Relaxed crystal structures

BiSc6Se5 (C2/m), relaxed in r2SCAN+rVV10:
{"group": "C2/m", "cell": {"a": 6.766, "b": 11.732, "c": 6.802, "beta": 109.51}, "sites": [["Bi", "2a", 0, 0, 0], ["Sc", "4i", 0.2632, 0, 0.7398], ["Sc", "8j", 0.2361, 0.3265, 0.7349], ["Se", "2d", 0, 0.5, 0.5], ["Se", "4g", 0, 0.3318, 0], ["Se", "4h", 0, 0.1608, 0.5]]}

BaSn2Bi (Cm), relaxed in r2SCAN+rVV10:
{"group": "Cm", "cell": {"a": 12.665, "b": 7.304, "c": 11.951, "beta": 110.19}, "sites": [["Ba", "2a", 0, 0, 0], ["Ba", "2a", 0.1514, 0, 0.4636], ["Ba", "2a", 0.4155, 0, 0.2541], ["Ba", "2a", 0.572, 0, 0.7229], ["Sn", "2a", 0.6924, 0, 0.4942], ["Sn", "2a", 0.8811, 0, 0.2402], ["Sn", "4b", 0.1757, 0.296, 0.2406], ["Sn", "4b", 0.3182, 0.2161, 0.7429], ["Sn", "4b", 0.3933, 0.2964, 0.491], ["Bi", "2a", 0.0924, 0, 0.7355], ["Bi", "2a", 0.4906, 0, 0.988], ["Bi", "4b", 0.2472, 0.2548, 0.992]]}

La10Bi3Te3 (P-62m), relaxed in r2SCAN+rVV10:
{"group": "P-62m", "cell": {"a": 9.613, "c": 6.589}, "sites": [["La", "3f", 0.257, 0, 0], ["La", "3g", 0.743, 0, 0.5], ["La", "4h", "1/3", "2/3", 0.2516], ["Bi", "3f", 0.6159, 0, 0], ["Te", "3g", 0.3815, 0, 0.5]]}

La4BiTe3 (I4/mmm), relaxed in r2SCAN+rVV10:
{"group": "I4/mmm", "cell": {"a": 6.505, "c": 13.002}, "sites": [["La", "4c", 0, 0.5, 0], ["La", "4e", 0, 0, 0.2503], ["Bi", "2a", 0, 0, 0], ["Te", "2b", 0, 0, 0.5], ["Te", "4d", 0, 0.5, 0.25]]}

BiSc3Te2 (Immm), relaxed in PBEsol:
{"group": "Immm", "cell": {"a": 4.135, "b": 5.848, "c": 12.411}, "sites": [["Bi", "2a", 0, 0, 0], ["Sc", "2d", 0.5, 0, 0.5], ["Sc", "4j", 0.5, 0, 0.1685], ["Te", "4i", 0, 0, 0.3341]]}

AcHgBi2 (P4/mmm), relaxed in r2SCAN+rVV10:
{"group": "P4/mmm", "cell": {"a": 4.898, "c": 5.161}, "sites": [["Ac", "1a", 0, 0, 0], ["Hg", "1c", 0.5, 0.5, 0], ["Bi", "2e", 0, 0.5, 0.5]]}

AcHgBi2 (P4/nmm), relaxed in r2SCAN+rVV10:
{"group": "P4/nmm", "origin": 2, "cell": {"a": 4.888, "c": 10.37}, "sites": [["Ac", "2c", 0.25, 0.25, 0.2518], ["Hg", "2b", 0.75, 0.25, 0.5], ["Bi", "2a", 0.75, 0.25, 0], ["Bi", "2c", 0.25, 0.25, 0.7026]]}
